Relaxed crystal structures

CuFe3(PO4)4 (Pm), relaxed in r2SCAN+U+rVV10:
{"group": "Pm", "cell": {"a": 4.736, "b": 5.734, "c": 9.726, "beta": 90.37}, "sites": [["Cu", "1a", 0.0252, 0, -0.0021], ["Fe", "1a", 0.4132, 0, 0.4951], ["Fe", "1b", 0.523, 0.5, 0.9523], ["Fe", "1b", 0.9101, 0.5, 0.4479], ["P", "1a", 0.5706, 0, 0.8163], ["P", "1a", 0.857, 0, 0.3087], ["P", "1b", 0.0823, 0.5, 0.1333], ["P", "1b", 0.3598, 0.5, 0.6324], ["O", "1a", 0.1719, 0, 0.3358], ["O", "1a", 0.2542, 0, 0.8371], ["O", "1a", 0.6349, 0, 0.6639], ["O", "1a", 0.7888, 0, 0.1569], ["O", "1b", 0.1445, 0.5, 0.2862], ["O", "1b", 0.3007, 0.5, 0.7855], ["O", "1b", 0.6745, 0.5, 0.6076], ["O", "1b", 0.7665, 0.5, 0.1094], ["O", "2c", 0.2333, 0.2925, 0.0589], ["O", "2c", 0.2098, 0.292, 0.5574], ["O", "2c", 0.7231, 0.2076, 0.8917], ["O", "2c", 0.7092, 0.2076, 0.3861]]}

Cu(NO3)2 (Pbca), relaxed in r2SCAN+U+rVV10:
{"group": "Pbca", "cell": {"a": 7.483, "b": 6.49, "c": 8.321}, "sites": [["Cu", "4a", 0, 0, 0], ["N", "8c", 0.3153, 0.3272, 0.3343], ["O", "8c", 0.2918, 0.4414, 0.2201], ["O", "8c", 0.2051, 0.312, 0.449], ["O", "8c", 0.4545, 0.2165, 0.3402]]}

Cu(NO3)2 (Pmn21), relaxed in r2SCAN+U+rVV10:
{"group": "Pmn2_1", "cell": {"a": 10.962, "b": 5.01, "c": 8.117}, "sites": [["Cu", "4b", 0.2494, 0.7612, 0], ["N", "4b", 0.2962, 0.2274, 0.1644], ["N", "2a", 0, 0.2309, 0.4583], ["N", "2a", 0, 0.762, 0.0558], ["O", "4b", 0.2917, 0.9796, 0.1956], ["O", "4b", 0.3074, 0.3867, 0.2834], ["O", "4b", 0.2893, 0.3105, 0.0223], ["O", "4b", 0.4024, 0.8409, 0.8858], ["O", "4b", 0.0977, 0.6553, 0.1088], ["O", "2a", 0, 0.3539, 0.587], ["O", "2a", 0, 0.9512, 0.962]]}

Cu(NO3)2 (Pmn21), relaxed in r2SCAN+U:
{"group": "Pmn2_1", "cell": {"a": 11.13, "b": 5.059, "c": 8.355}, "sites": [["Cu", "4b", 0.2493, 0.7687, 0], ["N", "4b", 0.2894, 0.2293, 0.1687], ["N", "2a", 0, 0.2225, 0.4716], ["N", "2a", 0, 0.7661, 0.0418], ["O", "4b", 0.2827, 0.9828, 0.1949], ["O", "4b", 0.2987, 0.382, 0.287], ["O", "4b", 0.287, 0.3173, 0.0317], ["O", "4b", 0.4041, 0.8466, 0.8997], ["O", "4b", 0.0961, 0.6638, 0.0959], ["O", "2a", 0, 0.341, 0.5976], ["O", "2a", 0, 0.9474, 0.9464]]}

CuPd(NO3)4 (P21), relaxed in r2SCAN+U+rVV10:
{"group": "P2_1", "cell": {"a": 5.042, "b": 8.346, "c": 11.079, "beta": 91.79}, "sites": [["Cu", "2a", 0.7763, -0.011, 1.002], ["Pd", "2a", 0.7985, 0.0012, 0.5055], ["N", "2a", 0.2459, 0.1611, 0.0469], ["N", "2a", 0.2293, 0.1822, 0.427], ["N", "2a", 0.1862, 0.4622, 0.7504], ["N", "2a", 0.7805, 0.0473, 0.7593], ["O", "2a", 0.9996, 0.183, 0.029], ["O", "2a", 0.3936, 0.2828, 0.0545], ["O", "2a", 0.3396, 0.0254, 0.0565], ["O", "2a", 0.9957, 0.2037, 0.466], ["O", "2a", 0.3834, 0.3046, 0.431], ["O", "2a", 0.3065, 0.0551, 0.3893], ["O", "2a", 0.1548, 0.3783, 0.845], ["O", "2a", 0.1656, 0.3815, 0.6524], ["O", "2a", 0.6589, 0.0947, 0.8512], ["O", "2a", 0.6986, 0.1114, 0.6597], ["O", "2a", 0.2281, 0.6048, 0.7532], ["O", "2a", 0.959, 0.9496, 0.7654]]}

CuPd(HCO3)(NO3)3 (P21), relaxed in r2SCAN+U+rVV10:
{"group": "P2_1", "cell": {"a": 4.97, "b": 8.473, "c": 11.111, "beta": 97.23}, "sites": [["Cu", "2a", 0.7634, 0.975, -0.0023], ["Pd", "2a", 0.8048, 0.01, 0.5031], ["N", "2a", 0.2414, 0.1454, 0.0405], ["N", "2a", 0.222, 0.1956, 0.424], ["N", "2a", 0.1869, 0.4622, 0.7514], ["C", "2a", 0.7895, 0.0599, 0.7581], ["O", "2a", 0.9883, 0.1707, 0.0258], ["O", "2a", 0.3991, 0.2621, 0.049], ["O", "2a", 0.3315, 0.0097, 0.0469], ["O", "2a", 0.9919, 0.2105, 0.463], ["O", "2a", 0.3695, 0.3203, 0.4287], ["O", "2a", 0.3025, 0.0732, 0.3856], ["O", "2a", 0.1438, 0.3778, 0.8417], ["O", "2a", 0.1684, 0.3858, 0.6511], ["O", "2a", 0.6316, 0.0539, 0.8378], ["O", "2a", 0.7168, 0.1192, 0.6542], ["O", "2a", 0.2379, 0.6015, 0.7591], ["O", "2a", 1.0362, 0.9994, 0.7888], ["H", "2a", 0.1623, 1.0306, 0.7332]]}

CuPd(HCO3)(NO3)3 (P21), relaxed in r2SCAN+U+rVV10:
{"group": "P2_1", "cell": {"a": 5.309, "b": 8.03, "c": 11.059, "beta": 91.23}, "sites": [["Cu", "2a", 0.7785, 0.9923, 0.0024], ["Pd", "2a", 0.7891, 0.0065, 0.5075], ["N", "2a", 0.2434, 0.1553, 0.0472], ["C", "2a", 0.2242, 0.1813, 0.4313], ["N", "2a", 0.203, 0.4643, 0.7511], ["N", "2a", 0.7796, 0.0578, 0.7618], ["O", "2a", 1.0083, 0.183, 0.035], ["O", "2a", 0.3871, 0.2806, 0.0531], ["O", "2a", 0.3295, 0.014, 0.0528], ["O", "2a", 0.9964, 0.2032, 0.46], ["O", "2a", 0.3828, 0.2988, 0.4317], ["O", "2a", 0.3126, 0.0341, 0.3977], ["O", "2a", 0.1536, 0.3783, 0.8443], ["O", "2a", 0.1567, 0.3854, 0.651], ["O", "2a", 0.6675, 0.1088, 0.8554], ["O", "2a", 0.7007, 0.1243, 0.6626], ["O", "2a", 0.2812, 0.6048, 0.7555], ["O", "2a", 0.9471, 0.9551, 0.7668], ["H", "2a", 0.1857, 0.9471, 0.4057]]}

Na3Cu(NO3)4 (R-3), relaxed in r2SCAN+U+rVV10:
{"group": "R-3", "cell": {"a": 4.953, "c": 31.988}, "sites": [["Cu", "3a", 0, 0, 0], ["Na", "3b", 0, 0, 0.5], ["Na", "6c", 0, 0, 0.253], ["N", "6c", 0, 0, 0.1239], ["N", "6c", 0, 0, 0.3723], ["O", "18f", 0.7494, 0.0037, 0.1239], ["O", "18f", 0.2635, 0.0207, 0.3724]]}

Cu2(HCO3)(NO3)3 (P21), relaxed in r2SCAN+U+rVV10:
{"group": "P2_1", "cell": {"a": 5.223, "b": 7.814, "c": 10.964, "beta": 90.39}, "sites": [["Cu", "2a", 0.7667, 1.0007, 0.0004], ["Cu", "2a", 0.7193, -0.0077, 0.5025], ["N", "2a", 0.231, 0.1575, 0.0466], ["C", "2a", 0.2003, 0.1476, 0.4577], ["N", "2a", 0.2384, 0.4591, 0.7504], ["N", "2a", 0.7393, 0.0545, 0.7511], ["O", "2a", -0.0061, 0.1946, 0.0404], ["O", "2a", 0.3866, 0.2805, 0.0556], ["O", "2a", 0.3078, 0.0099, 0.0433], ["O", "2a", 0.9647, 0.1769, 0.4744], ["O", "2a", 0.3682, 0.2595, 0.4433], ["O", "2a", 0.293, -0.0127, 0.4541], ["O", "2a", 0.1582, 0.3839, 0.8458], ["O", "2a", 0.1868, 0.3808, 0.6515], ["O", "2a", 0.6505, 0.1127, 0.8507], ["O", "2a", 0.616, 0.1, 0.656], ["O", "2a", 0.3523, 0.594, 0.7534], ["O", "2a", 0.9277, 0.9633, 0.7473], ["H", "2a", 0.1751, 0.8947, 0.4768]]}

Cu(HCO3)(NO3) (Pmn21), relaxed in r2SCAN+U+rVV10:
{"group": "Pmn2_1", "cell": {"a": 11.096, "b": 5.337, "c": 7.641}, "sites": [["Cu", "4b", 0.2493, 0.7135, 0.9923], ["C", "4b", 0.288, 0.1988, 0.1403], ["N", "2a", 0, 0.2543, 0.469], ["N", "2a", 0, 0.7106, 0.0404], ["O", "4b", 0.2696, 0.9694, 0.1752], ["O", "4b", 0.3003, 0.3681, 0.2521], ["O", "4b", 0.2961, 0.2818, 0.9759], ["O", "4b", 0.0961, 0.1973, 0.3869], ["O", "4b", 0.0963, 0.6035, 0.0917], ["O", "2a", 0, 0.3535, 0.6111], ["O", "2a", 0, 0.8997, 0.9519], ["H", "4b", 0.2735, 0.163, 0.8824]]}

CuPd(HCO3)(NO3)3 (P-1), relaxed in r2SCAN+U+rVV10:
{"group": "P-1", "cell": {"a": 7.64, "b": 6.312, "c": 9.095, "alpha": 88.69, "beta": 89.77, "gamma": 91.32}, "sites": [["Pd", "1a", 0, 0, 0], ["Pd", "1e", 0.5, 0.5, 0], ["Cu", "1f", 0.5, 0, 0.5], ["Cu", "1g", 0, 0.5, 0.5], ["C", "2i", 0.31, 0.3259, 0.3674], ["O", "2i", 0.2883, 0.4297, 0.2404], ["O", "2i", 0.1911, 0.3174, 0.4643], ["O", "2i", 0.4556, 0.2392, 0.38], ["H", "2i", 0.1732, 0.4921, 0.2382], ["N", "2i", 0.1885, 0.8382, 0.3471], ["O", "2i", 0.2285, 0.953, 0.2435], ["O", "2i", 0.2699, 0.8349, 0.4677], ["O", "2i", 0.0573, 0.7076, 0.3358], ["N", "2i", 0.8197, 0.3403, 0.1455], ["O", "2i", 0.7895, 0.4492, 0.2494], ["O", "2i", 0.7206, 0.3239, 0.0333], ["O", "2i", 0.9611, 0.234, 0.1438], ["N", "2i", 0.6777, 0.8385, 0.1525], ["O", "2i", 0.7064, 0.9556, 0.2531], ["O", "2i", 0.7783, 0.8214, 0.0405], ["O", "2i", 0.5392, 0.721, 0.1538]]}

Cu2(HCO3)(NO3)3 (P-1), relaxed in r2SCAN+U+rVV10:
{"group": "P-1", "cell": {"a": 7.548, "b": 6.497, "c": 8.415, "alpha": 90.37, "beta": 88.25, "gamma": 91.63}, "sites": [["Cu", "1a", 0, 0, 0], ["Cu", "1e", 0.5, 0.5, 0], ["Cu", "1f", 0.5, 0, 0.5], ["Cu", "1g", 0, 0.5, 0.5], ["C", "2i", 0.3114, 0.3106, 0.3518], ["O", "2i", 0.3021, 0.4128, 0.2146], ["O", "2i", 0.1837, 0.3085, 0.451], ["O", "2i", 0.455, 0.2216, 0.3665], ["H", "2i", 0.1859, 0.473, 0.2085], ["N", "2i", 0.1789, 0.8249, 0.3242], ["O", "2i", 0.1981, 0.9529, 0.219], ["O", "2i", 0.2727, 0.8202, 0.4439], ["O", "2i", 0.0568, 0.6838, 0.3117], ["N", "2i", 0.8063, 0.3326, 0.1583], ["O", "2i", 0.7771, 0.438, 0.2748], ["O", "2i", 0.7015, 0.3172, 0.043], ["O", "2i", 0.9486, 0.2323, 0.1468], ["N", "2i", 0.684, 0.8277, 0.1702], ["O", "2i", 0.7074, 0.9427, 0.283], ["O", "2i", 0.7975, 0.8106, 0.0571], ["O", "2i", 0.5435, 0.7178, 0.1631]]}
